Relaxed structures: amorphous SiO2/HfO2 with an oxide layer of 75% Ba and 25% Sm

Each slab has the added oxide between SiO2 below and HfO2 above. Learned potentials melted, quenched and relaxed it. DFT then relaxed only its middle, for up to 12 steps.

A slab (Ba6Hf24O105Si24Sm2), relaxed in r2SCAN:
161
Lattice="10.5 0 0 0 10.5 0 0 0 30" pbc="T T F"
O 4.412 6.795 5.475
O 7.144 5.593 5.577
O 6.762 8.245 5.615
O 9.366 8.758 5.623
O 7.743 0.365 5.809
O 1.712 7.989 5.806
O 1.966 5.513 6.011
Si 6.051 6.814 5.99
O 9.973 4.476 6.058
Si 2.872 6.86 6.196
Si 7.913 9.271 6.204
O 7.751 3.126 6.354
Si 8.308 4.665 6.38
Si 0.274 8.526 6.443
O 5.55 1.588 6.485
Si 7.18 1.645 6.684
Si 0.908 4.649 6.917
O 0.64 10.018 6.934
O 3.124 0.401 7.036
O 1.903 3.441 7.44
Si 4.538 0.977 7.603
O 5.881 6.712 7.602
O 10.245 7.582 7.643
O 8.402 5.485 7.777
O 3.268 7.054 7.774
Si 1.796 0.036 7.906
O 7.734 9.245 7.853
O 4.245 4.676 7.978
O 7.498 1.3 8.262
O 0.429 5.288 8.35
Si 4.544 6.226 8.36
Si 9.655 6.299 8.428
Si 3.195 3.532 8.452
O 5.365 10.351 8.453
O 4.045 2.17 8.561
O 1.057 1.199 8.8
Si 6.973 10.341 8.811
O 2.264 9.379 8.951
O 2.317 3.526 9.835
O 4.575 6.396 9.949
O 9.253 6.651 9.953
Si 1.444 2.149 10.1
O 7.261 10.152 10.336
O 1.792 7.305 10.494
Si 2.322 8.829 10.471
O 0.086 2.324 10.949
O 8.058 4.453 10.923
O 2.521 1.376 11.081
Si 9.25 5.557 11.195
O 3.762 8.986 11.241
O 5.443 4.235 11.324
O 0.358 5.239 11.335
Si 4.658 5.646 11.39
O 1.274 9.648 11.455
Ba 6.505 1.844 11.572
Si 1.584 6.255 11.701
O 3.088 5.588 11.982
Si 1.931 0.416 12.233
Si 7.004 5.044 12.186
O 5.896 6.353 12.235
Ba 8.104 8.929 12.382
Si 10.075 2.089 12.52
O 8.433 6.185 12.468
O 8.758 1.2 12.652
Si 4.27 9.363 12.787
O 5.704 10.025 12.91
O 1.051 6.943 13.065
O 0.852 1.164 13.163
O 3.114 0.003 13.258
O 10.119 3.453 13.327
O 7.085 3.965 13.368
O 3.982 8.088 13.741
Ba 2.015 4.364 14.631
Si 0.462 7.297 14.58
O 10 8.586 14.675
Sm 8.63 3.849 15.016
O 10.296 5.962 15.22
O 1.903 7.622 15.334
Si 3.535 8.002 15.337
Ba 1.318 10.386 15.586
O 4.434 3.851 15.691
O 0.444 3.063 16.038
O 7.259 5.411 16.017
O 4.308 6.766 15.998
O 3.647 9.455 16.001
Ba 4.842 1.393 16.06
O 7.614 2.333 16.444
Hf 5.343 5.203 16.706
Ba 8.562 10.247 16.835
Sm 9.015 6.37 17.184
O 2.183 1.388 17.52
O 7.874 8.15 17.816
Hf 0.669 2.761 17.953
O 9.277 4.291 18.143
O 0.46 9.602 18.127
O 9.563 1.596 18.175
O 0.589 6.813 18.157
O 5.58 1.879 18.285
Hf 7.641 2.826 18.39
O 3.945 5.089 18.357
O 6.473 4.571 18.467
O 5.46 7.887 18.902
Hf 2.007 0.047 19.067
Hf 2.3 6.125 19.072
O 1.222 4.32 19.203
O 2.456 8.261 19.312
O 7.587 1.078 19.519
Hf 7.35 8.054 19.732
Hf 0.116 8.192 19.741
O 1.003 1.667 19.821
O 8.973 6.674 19.771
O 3.888 10.438 19.822
O 8.943 9.416 20.032
Hf 5.618 1.077 20.064
Hf 5.231 4.927 20.064
Hf 9.925 4.867 20.086
Hf 9.572 0.969 20.227
Hf 4.269 8.371 20.298
O 9.092 3.035 20.369
O 3.723 6.337 20.549
O 5.941 3.016 20.665
O 6.471 6.349 20.706
O 0.931 6.383 20.677
O 6.205 9.63 20.688
O 0.92 9.857 20.71
O 5.001 1.123 22.307
O 10.255 1.122 22.283
O 5 4.623 22.306
O 10.254 4.621 22.283
O 5 8.122 22.307
O 10.253 8.121 22.283
O 2.283 1.115 22.492
O 7.528 1.125 22.491
O 2.282 4.617 22.49
O 7.527 4.622 22.491
O 2.283 8.118 22.492
O 7.525 8.123 22.493
Hf 1.168 2.867 22.768
Hf 6.413 2.872 22.789
Hf 1.168 6.368 22.768
Hf 6.413 6.371 22.788
Hf 1.168 9.867 22.771
Hf 6.413 9.873 22.788
Hf 3.748 1.116 23.89
Hf 9.005 1.122 23.871
Hf 3.747 4.617 23.888
Hf 9.005 4.621 23.87
Hf 3.748 8.116 23.89
Hf 9.004 8.121 23.871
O 10.299 2.868 24.239
O 10.297 6.372 24.238
O 10.296 9.871 24.238
O 2.6 2.867 24.306
O 5.044 2.87 24.264
O 7.859 2.873 24.307
O 2.6 6.366 24.306
O 5.044 6.368 24.263
O 7.858 6.371 24.305
O 2.6 9.866 24.311
O 5.043 9.87 24.263
O 7.857 9.875 24.306

A slab (Ba6Hf24O105Si24Sm2), relaxed in r2SCAN:
161
Lattice="10.5 0 0 0 10.5 0 0 0 30" pbc="T T F"
O 4.008 6.889 5.452
O 0.987 2.714 5.59
O 1.86 5.415 5.578
O 1.375 8.033 5.636
O 0.278 0.039 5.782
O 5.607 4.732 5.822
O 6.736 7.254 5.837
Si 2.464 6.873 6.048
O 9.162 8.438 5.99
Si 5.41 6.345 6.146
O 5.872 1.86 6.173
Si 0.933 4.253 6.211
O 9.908 4.815 6.317
Si 0.179 8.973 6.289
Si 1.073 1.298 6.441
O 6.916 9.828 6.435
Si 6.163 3.413 6.639
Si 7.649 8.38 6.627
O 2.594 0.757 6.663
O 7.766 3.491 6.658
Si 6.219 0.589 7.17
Si 8.824 4.387 7.457
O 1.383 4.031 7.741
O 5.21 6.527 7.744
O 2.664 7.051 7.668
O 4.829 0.07 7.866
O 0.377 8.959 7.887
O 0.527 1.597 7.971
Si 3.307 0.58 8.118
O 5.564 3.476 8.14
O 8.032 5.595 8.137
O 7.77 8.082 8.238
O 7.292 1.156 8.282
Si 3.836 6.4 8.595
O 3.392 2.081 8.74
Si 0.557 3.048 8.72
O 9.531 3.603 8.698
O 3.46 4.846 8.718
Si 4.21 3.451 9.004
O 2.446 10.055 9.08
Si 7.915 6.829 9.227
Si 1.084 9.153 9.31
Si 7.601 1.149 9.933
O 3.95 7.074 10.036
O 0.963 2.82 10.244
O 6.7 6.376 10.187
O 9.031 7.531 10.236
O 1.537 7.887 10.218
O 10.471 9.855 10.248
O 7.851 10.073 10.4
O 8.946 1.879 10.475
O 4.475 3.291 10.573
O 6.397 1.808 10.804
Si 9.108 9.102 10.859
Si 2.831 7.489 11.159
Si 10.069 2.837 11.265
O 9.683 4.342 11.409
Ba 2.365 1.115 11.736
Si 5.654 3.077 11.75
Si 6.318 6.18 11.746
O 3.445 8.898 11.829
O 5.397 4.88 12.062
O 2.475 6.466 12.298
O 5.666 7.548 12.336
O 9.236 8.973 12.433
O 0.106 1.93 12.483
O 7.672 5.902 12.607
O 7.07 3.248 12.697
Ba 10.348 6.316 12.658
O 4.632 2.214 12.819
Si 4.676 8.704 12.92
O 5.427 10.156 13.046
Ba 8.402 0.839 13.308
Si 7.636 4.535 13.569
Si 4.891 0.993 13.926
O 9.103 4.256 14.157
O 4.167 8.168 14.336
O 3.574 0.532 14.704
Ba 4.348 5.605 14.652
O 6.138 1.497 14.787
O 6.755 4.966 14.866
O 8.47 0.392 15.939
Sm 3.791 9.119 16.343
Sm 8.723 4.582 16.367
O 9.764 6.636 16.417
Ba 7.747 8.31 16.458
Hf 6.899 1.323 16.652
O 5.148 7.261 16.806
O 10.453 3.258 16.892
O 5.682 10.276 17.045
O 1.706 8.375 17.069
Ba 0.271 0.36 17.263
O 6.699 3.281 17.287
Hf 0.454 7.152 17.968
O 1.432 5.357 18.495
O 9.589 8.605 18.49
O 7.385 0.96 18.58
O 9.293 5.099 18.615
O 4.16 5.175 18.604
Hf 0.203 3.645 18.801
Hf 5.237 7.019 18.769
O 4.145 8.87 18.752
O 4.662 1.757 18.871
O 9.917 1.795 18.996
Hf 5.619 3.666 19.002
O 6.768 8.416 19.058
O 6.621 5.602 19.217
Hf 5.733 10.335 19.226
O 2.039 0.162 19.644
O 1.932 3.312 19.903
O 1.67 7.325 19.931
Hf 2.783 5.323 20.065
O 7.124 3.282 20.228
Hf 8.484 8.839 20.23
Hf 8.419 1.585 20.255
Hf 3.157 1.741 20.27
Hf 8.259 5.117 20.304
Hf 2.804 8.898 20.273
O 4.178 6.969 20.625
O 4.312 3.588 20.725
O 9.606 3.585 20.749
O 9.13 6.962 20.735
O 7.079 10.399 20.7
O 9.62 10.409 20.781
O 4.329 10.476 20.797
O 3.09 1.734 22.391
O 8.341 1.737 22.38
O 3.09 5.233 22.391
O 8.344 5.239 22.377
O 3.086 8.74 22.392
O 8.34 8.747 22.377
O 0.372 1.738 22.582
O 5.618 1.735 22.585
O 0.372 5.235 22.579
O 5.618 5.238 22.577
O 0.369 8.739 22.584
O 5.616 8.738 22.578
Hf 4.505 3.486 22.871
Hf 9.758 3.486 22.862
Hf 4.504 6.987 22.872
Hf 9.759 6.987 22.86
Hf 4.502 10.486 22.874
Hf 9.756 10.489 22.865
Hf 1.842 1.734 23.977
Hf 7.096 1.736 23.968
Hf 1.841 5.232 23.975
Hf 7.094 5.238 23.962
Hf 1.84 8.736 23.978
Hf 7.093 8.738 23.963
O 3.138 3.482 24.347
O 8.389 3.488 24.333
O 3.139 6.985 24.347
O 8.391 6.99 24.33
O 8.389 10.489 24.34
O 0.694 3.487 24.398
O 5.949 3.49 24.393
O 0.696 6.984 24.393
O 5.95 6.989 24.391
O 0.694 10.488 24.398
O 3.138 10.485 24.353
O 5.948 10.485 24.396

A slab (Ba6Hf24O105Si24Sm2), relaxed in r2SCAN:
161
Lattice="10.5 0 0 0 10.5 0 0 0 30" pbc="T T F"
O 7.545 0.778 5.392
O 10.329 0.141 5.508
O 1.851 8.677 5.62
O 4.796 1.503 5.736
O 2.401 5.958 5.838
O 2.276 0.732 5.886
O 6.737 3.185 5.904
Si 8.825 0.057 6.121
Si 6.364 1.635 6.149
O 4.416 7.71 6.122
O 8.548 8.969 6.116
Si 1.202 10.078 6.214
O 6.147 5.694 6.316
Si 2.773 7.508 6.274
O 2.776 3.269 6.396
Si 3.366 1.736 6.503
Si 2.027 4.667 6.806
O 0.393 4.509 6.852
Si 6.69 4.343 7.017
O 9.346 6.672 7.057
Si 5.548 6.995 7.078
Si 8.456 7.984 7.382
O 8.212 4.478 7.56
O 6.854 7.806 7.59
O 8.913 0.657 7.653
O 6.475 1.238 7.732
Si 9.656 5.201 7.668
O 0.888 9.844 7.804
O 2.497 7.604 7.873
O 3.584 1.217 8.019
O 5.593 3.934 8.159
O 2.55 5.073 8.294
O 4.798 6.534 8.438
Si 7.773 1.135 8.715
O 9.142 8.653 8.686
Si 3.217 6.475 8.784
Si 0.05 9.358 9.106
O 10.115 5.268 9.215
O 8.227 2.55 9.333
Si 4.022 1.489 9.545
Si 5.4 3.393 9.678
O 5.625 1.771 9.829
O 7.587 0.038 9.896
O 3.777 3.122 9.927
O 2.835 6.893 10.262
O 3.629 0.177 10.375
O 0.459 9.808 10.493
O 6.507 4.036 10.696
Si 7.926 3.121 10.834
Si 10.138 5.261 10.881
O 9.174 3.961 11.317
O 1.097 4.927 11.439
Si 7.367 0.241 11.54
O 9.477 6.571 11.473
O 4.427 8.33 11.637
Si 4.277 9.977 11.704
O 7.674 1.837 11.765
Si 3.177 7.207 11.816
O 5.758 0.054 11.935
Ba 7.174 7.337 12
O 8.182 9.693 12.362
O 3.418 5.754 12.459
O 2.122 8.084 12.643
Si 2.026 4.802 12.829
O 3.283 10.436 12.892
O 2.463 3.297 13.103
Ba 10.485 1.523 13.486
Ba 4.908 2.764 13.848
Si 2.486 9.278 13.777
O 1.31 5.494 14.06
Ba 10.177 7.256 14.253
O 8.395 2.22 14.358
O 1.09 9.723 14.377
O 7.602 6.937 14.538
O 6.153 4.674 14.936
O 3.502 8.83 14.901
O 8.744 4.651 15.441
Si 7.402 5.595 15.404
Si 8.63 2.969 15.751
O 4.104 3.353 16.116
O 10.106 2.512 16.312
Ba 5.653 8.371 16.33
Ba 1.666 4.434 16.353
O 7.259 2.765 16.668
O 0.415 7.019 16.831
Sm 1.984 8.603 16.83
O 6.908 6 16.911
Hf 5.675 4.003 16.998
O 3.576 7.054 17.026
O 2.129 2.634 18.513
O 2.152 10.405 18.451
O 5.359 0.039 18.644
O 8.637 0.047 18.601
Sm 0.09 1.466 18.587
O 5.384 2.594 18.568
O 8.833 7.843 18.639
O 5.22 5.148 18.655
O 1.889 5.334 18.741
O 5.519 7.733 18.749
O 8.713 2.634 18.794
O 8.943 5.329 18.786
O 1.863 7.811 18.911
Hf 3.651 1.369 19.046
Hf 0.08 6.674 18.982
Hf 3.644 6.67 19.049
Hf 7.146 1.426 19.077
Hf 7.27 6.619 19.064
Hf 1.901 3.979 20.236
Hf 8.886 9.294 20.195
O 0.201 2.916 20.339
Hf 5.351 3.952 20.343
Hf 8.933 3.968 20.279
Hf 5.445 9.219 20.254
Hf 1.849 9.313 20.28
O 0.07 8.128 20.447
O 3.668 2.81 20.517
O 7.192 8.127 20.522
O 3.699 8.177 20.465
O 0.182 0.129 20.587
O 7.044 2.844 20.567
O 3.587 0.187 20.69
O 7.108 0.175 20.698
O 0.169 5.414 20.699
O 3.665 5.381 20.717
O 7.077 5.397 20.667
O 1.887 4.274 22.378
O 5.388 4.274 22.375
O 8.89 4.276 22.373
O 1.88 9.525 22.371
O 5.389 9.524 22.371
O 8.899 9.526 22.371
O 5.388 1.549 22.566
O 1.887 1.552 22.565
O 8.89 1.552 22.562
O 1.885 6.8 22.567
O 5.386 6.799 22.567
O 8.887 6.801 22.562
Hf 0.138 0.433 22.856
Hf 3.635 0.438 22.854
Hf 7.14 0.437 22.852
Hf 0.135 5.683 22.858
Hf 3.634 5.684 22.86
Hf 7.138 5.685 22.857
Hf 1.887 3.018 23.96
Hf 5.388 3.021 23.957
Hf 8.89 3.019 23.956
Hf 1.884 8.272 23.955
Hf 5.387 8.271 23.954
Hf 8.889 8.271 23.953
O 0.133 4.311 24.332
O 3.637 4.314 24.333
O 7.139 4.313 24.328
O 0.138 9.563 24.333
O 3.634 9.564 24.322
O 7.14 9.564 24.322
O 0.137 1.868 24.383
O 3.637 1.872 24.381
O 7.139 1.872 24.38
O 0.134 7.12 24.383
O 3.636 7.125 24.383
O 7.138 7.123 24.381

A slab (Ba6Hf24O105Si24Sm2), relaxed in r2SCAN:
161
Lattice="10.5 0 0 0 10.5 0 0 0 30" pbc="T T F"
O 6.318 6.711 5.444
O 3.939 5.173 5.467
O 8.316 8.392 5.622
O 1.421 1.264 5.698
O 9.181 1.003 5.764
O 1.202 4.577 5.762
O 3.978 0.631 5.899
O 5.67 9.144 5.931
O 0.269 9.429 5.899
O 8.992 4.563 5.96
O 10.44 6.802 5.97
O 6.534 1.057 6.123
Si 5.37 5.598 6.136
Si 6.825 8.054 6.205
Si 0.126 0.5 6.281
O 6.305 4.277 6.292
Si 9.786 8.22 6.329
Si 2.709 4.539 6.355
Si 10.389 5.257 6.443
Si 5.329 0.082 6.573
Si 2.78 1.459 6.567
O 3.137 3.019 6.652
Si 7.97 1.132 6.845
Si 7.769 4.099 6.95
O 8.038 2.604 7.481
O 4.993 6.322 7.536
O 2.613 5.385 7.739
O 7.034 8.044 7.834
O 0.086 0.824 7.894
O 9.595 8.329 7.944
O 8.042 10.459 7.957
O 2.591 0.856 8.068
O 10.423 5.112 8.077
O 5.168 0.045 8.196
O 7.86 4.992 8.3
Si 8.206 8.943 8.523
Si 3.793 6.082 8.579
Si 1.27 0.757 8.995
O 3.158 7.558 8.962
Si 9.235 4.966 9.169
O 1.455 9.723 9.548
Si 4.944 0.228 9.767
O 9.518 3.557 9.883
O 4.172 5.297 9.917
Si 2.614 8.677 9.998
O 8.445 8.851 10.107
O 0.907 1.786 10.163
O 8.843 1.089 10.348
O 4.606 1.719 10.312
O 9.127 6.001 10.415
O 3.921 9.613 10.371
O 6.379 10.378 10.434
Si 9.924 2.247 10.69
O 6.57 5.854 10.806
Si 7.53 0.728 11.211
Si 5.102 5.378 11.286
O 2.068 7.886 11.301
Si 7.978 5.99 11.621
O 6.859 2.087 11.728
Si 8.814 8.873 11.687
Si 5.205 2.261 11.77
O 4.95 3.854 11.854
O 10.349 9.03 12.096
O 9.878 2.453 12.269
O 8.131 7.527 12.29
O 7.992 10.143 12.347
O 4.468 6.342 12.369
Ba 2.136 5.147 12.499
Si 1.283 8.434 12.69
O 8.07 5.035 12.859
O 4.76 1.391 13
O 1.88 2.7 13.015
Ba 4.86 8.825 12.988
O 2.284 9.464 13.364
Si 0.365 2.715 13.551
O 0.979 7.151 13.603
O 0.1 4.173 14.241
Ba 9.294 6.282 14.63
Ba 2.858 1.034 14.656
O 0.132 1.687 14.784
Ba 6.716 1.814 15.209
O 5.26 10.125 15.167
O 4.951 7.366 15.751
O 4.623 3.59 15.957
Sm 5.973 5.454 16.316
Sm 0.171 3.245 16.428
O 7.604 7.386 16.383
O 7.916 4.05 16.487
Hf 5.988 8.957 16.524
O 1.89 4.65 16.619
O 7.502 10.356 16.691
Ba 2.598 7.229 16.915
O 1.982 1.903 17.291
Hf 3.351 3.616 17.455
O 4.472 9.449 17.91
O 4.327 5.356 17.982
O 1.706 9.374 17.981
O 9.626 5.504 18.072
O 4.354 1.908 18.188
O 9.541 2.103 18.181
O 9.496 9.024 18.206
O 7.046 2.065 18.265
Hf 8.386 7.268 18.265
Hf 2.891 0.406 18.419
Hf 8.114 0.27 18.53
Hf 8.077 3.821 18.519
O 6.937 5.762 18.53
O 6.91 8.614 18.671
O 1.331 3.822 19.337
O 1.328 7.199 19.462
Hf 0.441 9.089 19.579
Hf 5.577 2.052 19.754
Hf 0.277 2.153 19.784
Hf 5.289 5.383 19.771
Hf 0.294 5.548 19.751
Hf 5.328 9.137 19.768
O 6.636 0.268 19.946
O 1.479 0.524 19.86
O 6.638 3.8 19.977
O 4.08 0.26 20.199
O 9.46 0.303 20.174
O 4.141 3.754 20.196
O 9.386 3.804 20.221
O 9.299 7.186 20.186
O 4.529 7.286 20.17
O 0.081 2.028 21.858
O 5.332 2.029 21.86
O 0.082 5.537 21.856
O 5.332 5.534 21.86
O 0.083 9.035 21.857
O 5.332 9.035 21.86
O 2.804 2.038 22.054
O 8.054 2.039 22.053
O 2.805 5.537 22.054
O 8.053 5.538 22.052
O 2.804 9.037 22.053
O 8.056 9.036 22.053
Hf 3.92 0.287 22.343
Hf 9.17 0.288 22.341
Hf 3.919 3.788 22.346
Hf 9.168 3.789 22.343
Hf 3.92 7.289 22.343
Hf 9.17 7.288 22.341
Hf 1.334 2.035 23.442
Hf 6.584 2.035 23.444
Hf 1.333 5.537 23.442
Hf 6.585 5.537 23.444
Hf 1.334 9.036 23.442
Hf 6.586 9.036 23.443
O 0.041 0.287 23.814
O 5.292 0.288 23.816
O 0.041 3.789 23.812
O 5.291 3.787 23.818
O 0.041 7.289 23.814
O 5.291 7.291 23.816
O 2.481 0.287 23.867
O 7.733 0.286 23.866
O 2.482 3.787 23.87
O 7.732 3.788 23.87
O 2.482 7.287 23.868
O 7.733 7.285 23.868

A slab (Ba6Hf24O105Si24Sm2), relaxed in r2SCAN:
161
Lattice="10.5 0 0 0 10.5 0 0 0 30" pbc="T T F"
O 1.486 5.811 5.317
O 1.448 0.438 5.611
O 2.027 2.975 5.573
O 0.643 8.482 5.674
O 9.312 0.175 5.992
O 3.98 1.221 5.988
Si 1.259 4.335 6.031
O 10.128 4.132 6.07
O 6.756 0.891 6.154
Si 1.515 7.2 6.226
O 5.111 9.277 6.235
Si 0.287 9.986 6.233
Si 2.407 1.551 6.307
O 3.102 7.544 6.44
Si 5.26 0.381 6.559
Si 8.188 0.898 6.966
Si 4.492 8.036 7.118
O 7.865 5.227 7.247
O 8.543 2.497 7.293
Si 9.067 4.085 7.325
O 5.612 6.841 7.314
O 1.867 4.511 7.534
O 0.76 6.857 7.632
O 2.063 1.444 7.937
O 0.387 9.993 7.856
Si 6.961 6.324 8.112
O 5.217 0.581 8.16
O 8.077 10.421 8.311
Si 0.943 5.465 8.454
O 7.754 7.709 8.545
O 10.018 4.666 8.576
O 4.125 8.691 8.575
Si 0.948 0.635 8.857
O 10.366 1.754 9.338
Si 7.757 9.168 9.299
Si 4.861 9.972 9.268
O 6.567 5.399 9.473
O 8.137 3.212 9.818
O 1.663 5.839 9.829
O 6.251 9.379 9.87
O 1.465 10.352 10.133
O 4.049 0.116 10.435
Si 9.379 2.365 10.488
Ba 3.704 4.242 10.514
O 8.834 9.2 10.48
Si 7.246 4.339 10.585
O 8.767 1.177 11.373
O 2.645 2.22 11.365
O 6.07 3.52 11.362
O 10.163 3.465 11.409
Si 1.512 6.51 11.374
O 1.659 8.124 11.374
Si 1.374 9.684 11.601
Si 3.551 0.973 11.717
O 8.14 5.137 11.655
O 0.007 6.123 11.751
Si 8.894 10.104 11.877
O 2.776 5.93 12.12
Si 9.645 4.835 12.261
O 10.499 10.037 12.332
O 4.887 1.365 12.531
O 2.612 10.326 12.493
Si 5.729 2.767 12.883
O 7.909 9.62 12.973
O 4.529 3.783 13.354
Ba 4.266 7.918 13.389
Ba 1.063 2.52 13.712
O 9.883 4.566 13.779
O 6.895 2.496 13.857
Si 4.069 4.421 14.829
O 4.629 5.954 14.938
O 2.502 4.201 15.002
O 0.303 8.17 15.321
Ba 8.257 8.586 15.278
O 5.545 8.987 15.363
O 2.967 8.647 15.557
O 0.151 2.511 15.981
Ba 6.123 1.367 16.121
O 4.991 3.795 16.054
Ba 0.314 5.253 16.246
Si 1.468 8.587 16.31
Si 4.388 8.791 16.46
O 7.266 6.446 16.595
O 8.685 0.281 16.727
Hf 5.538 5.646 16.905
O 1.347 10.067 17.066
Hf 10.437 1.101 17.184
O 4.454 7.351 17.298
O 4.213 10.171 17.287
O 1.634 7.433 17.438
O 1.531 1.803 18.615
O 6.626 4.899 18.645
O 6.784 1.883 18.726
O 1.57 5.018 18.729
O 4.114 5.101 18.661
O 6.486 8.707 18.684
O 4.072 1.867 18.805
O 9.451 1.863 18.836
O 9.347 4.957 18.773
O 9.472 8.638 18.753
Hf 2.933 0.126 18.869
Hf 2.841 6.79 18.937
Sm 7.953 6.916 18.855
Sm 7.949 10.379 18.998
Hf 2.74 3.426 19.232
Hf 7.963 3.433 19.317
O 3.485 8.694 19.293
O 1.226 10.291 20.084
O 1.265 7.02 20.245
Hf 0.141 5.189 20.328
Hf 5.3 8.675 20.324
Hf 0.211 1.618 20.43
Hf 5.411 1.693 20.389
Hf 5.387 5.181 20.412
Hf 0.042 8.633 20.404
O 6.429 6.898 20.527
O 6.38 10.438 20.631
O 3.903 0.163 20.748
O 1.302 3.379 20.658
O 3.99 3.484 20.832
O 6.571 3.455 20.773
O 3.941 6.718 20.788
O 9.31 6.856 20.839
O 9.275 3.412 20.874
O 9.322 10.469 20.867
O 5.147 1.673 22.505
O 10.394 1.682 22.493
O 5.151 5.175 22.502
O 10.395 5.179 22.496
O 5.151 8.667 22.508
O 10.398 8.676 22.497
O 2.62 1.668 22.689
O 7.866 1.683 22.696
O 2.62 5.167 22.69
O 7.868 5.184 22.701
O 2.624 8.666 22.695
O 7.869 8.679 22.7
Hf 3.736 3.419 22.982
Hf 8.982 3.432 22.981
Hf 3.738 6.916 22.985
Hf 8.984 6.931 22.985
Hf 3.737 10.419 22.987
Hf 8.981 10.431 22.98
Hf 1.147 1.67 24.077
Hf 6.398 1.677 24.09
Hf 1.148 5.168 24.08
Hf 6.397 5.178 24.092
Hf 1.149 8.668 24.081
Hf 6.399 8.675 24.094
O 2.296 3.416 24.503
O 5.104 3.427 24.459
O 7.547 3.429 24.512
O 10.354 3.428 24.453
O 2.293 6.915 24.504
O 5.101 6.919 24.467
O 7.546 6.931 24.518
O 10.352 6.926 24.459
O 2.292 10.418 24.504
O 5.101 10.425 24.466
O 7.543 10.429 24.509
O 10.351 10.431 24.451

A slab (Ba6Hf24O105Si24Sm2), relaxed in r2SCAN:
161
Lattice="10.5 0 0 0 10.5 0 0 0 30" pbc="T T F"
O 3.78 10.468 5.325
O 1.109 0.936 5.404
O 9.047 0.356 5.614
O 6.567 9.819 5.584
O 8.426 7.992 5.742
Si 2.573 0.771 6.085
Si 8.095 9.594 6.116
Si 10.237 1.318 6.239
O 10.096 2.97 6.249
O 6.473 6.124 6.241
Si 5.128 10.182 6.249
O 3.135 2.263 6.423
O 8.878 5.301 6.488
Si 7.968 6.648 6.598
O 5.051 3.951 6.768
O 5.435 1.147 6.931
O 4.681 8.892 7.134
Si 4.541 2.48 7.219
Si 9.962 4.317 7.211
Si 5.628 5.337 7.391
O 0.673 5.413 7.49
O 2.347 10.496 7.52
O 8.275 9.634 7.729
O 10.433 0.871 7.793
O 2.32 7.533 7.909
O 4.578 6.407 7.999
Si 3.906 7.888 8.148
O 7.896 7.128 8.167
Si 0.96 6.769 8.384
O 10.276 7.886 8.372
Si 1.273 0.52 8.624
O 6.603 4.826 8.59
O 9.624 3.639 8.658
Si 8.754 8.41 8.681
O 4.354 2.448 8.826
O 1.845 1.855 9.332
O 4.361 8.352 9.631
O 2.803 4.256 9.739
Si 3.124 2.688 9.848
O 0.816 10.04 9.833
O 1.386 6.301 9.864
Si 9.337 4.38 10.145
Si 6.444 4.866 10.203
O 9.409 5.99 10.215
O 8.528 8.557 10.261
O 7.815 4.051 10.641
O 6.184 6.423 10.587
Si 2.45 5.48 10.726
Si 4.891 7.424 10.876
O 5.348 3.992 10.967
O 3.696 6.366 11.198
Si 9.267 7.35 11.175
O 10.206 3.619 11.309
O 3.502 2.268 11.366
O 0.238 7.973 11.425
Si 0.894 9.468 11.391
Ba 8.213 1.439 11.786
O 2.349 9.57 11.957
Si 4.848 2.933 12.142
O 1.867 4.896 12.101
O 5.21 8.317 12.136
O 5.808 1.615 12.152
O 10.257 10.315 12.315
O 8.435 7.006 12.46
Si 0.556 4.136 12.66
Sm 4.331 10.354 12.714
O 1.061 2.809 13.455
O 4.656 3.677 13.51
O 10.304 5.168 13.603
Ba 5.463 6.141 13.865
Si 9.985 10.029 13.949
O 3.105 1.035 14.148
O 8.411 10.479 14.192
Hf 8.993 6.729 14.425
O 10.232 8.51 14.35
Si 1.7 1.685 14.505
O 5.76 10.177 14.486
O 0.511 0.56 14.677
O 7.729 5.272 14.944
O 7.486 8.104 14.94
Si 7.166 9.68 15.101
Ba 1.685 4.956 15.706
O 3.804 6.47 15.75
O 1.862 2.387 15.957
O 9.937 6.283 16.173
Ba 4.834 1.585 16.384
O 7.073 10.159 16.677
O 10.008 3.456 16.776
Hf 8.463 4.802 16.787
Ba 0.691 8.552 16.836
O 9.688 0.103 17.061
Hf 0.384 1.714 17.399
O 7.205 3.366 17.45
O 7.229 6.46 17.504
Sm 4.958 6.845 17.507
O 1.883 0.168 17.623
Hf 8.124 10.301 18.417
O 4.093 5.208 18.677
O 4.211 8.623 18.804
O 9.328 8.562 18.779
O 4.034 1.241 18.867
O 9.23 1.552 18.901
O 8.843 5.009 18.923
O 1.055 2.479 19.19
Hf 2.796 10.082 19.249
Hf 7.902 3.11 19.316
Hf 8.034 6.955 19.282
O 6.816 1.186 19.418
O 1.536 8.228 19.365
O 6.93 8.832 19.465
Ba 0.833 5 20.186
O 6.319 6.511 20.23
O 6.261 3.531 20.323
Hf 5.112 1.694 20.423
Hf 4.843 5.029 20.465
Hf 5.258 8.374 20.516
Hf 0.016 8.72 20.506
Hf 10.459 1.507 20.568
O 1.331 10.468 20.608
O 9.423 6.977 20.9
O 9.252 10.329 20.925
O 9.294 3.174 20.979
O 3.842 3.299 21.021
O 4.274 10.244 20.969
O 3.942 6.832 21.055
O 5.243 1.562 22.65
O 10.49 1.562 22.644
O 10.493 5.058 22.642
O 5.245 8.559 22.648
O 10.492 8.559 22.644
O 5.242 5.063 22.65
O 2.717 1.564 22.846
O 7.963 1.563 22.837
O 2.715 5.065 22.844
O 7.965 5.065 22.837
O 2.715 8.566 22.846
O 7.967 8.563 22.838
Hf 3.831 3.316 23.135
Hf 9.079 3.314 23.124
Hf 3.829 6.816 23.136
Hf 9.081 6.814 23.125
Hf 3.831 10.315 23.137
Hf 9.08 10.315 23.126
Hf 1.244 1.563 24.23
Hf 6.497 1.561 24.232
Hf 1.243 5.061 24.23
Hf 6.498 5.064 24.231
Hf 1.242 8.562 24.232
Hf 6.499 8.56 24.232
O 5.203 3.316 24.607
O 10.45 3.314 24.598
O 5.203 6.818 24.606
O 10.449 6.813 24.599
O 5.205 10.312 24.607
O 10.451 10.313 24.599
O 2.391 3.314 24.658
O 7.644 3.314 24.65
O 2.389 6.814 24.659
O 7.646 6.812 24.655
O 2.39 10.314 24.661
O 7.646 10.312 24.653
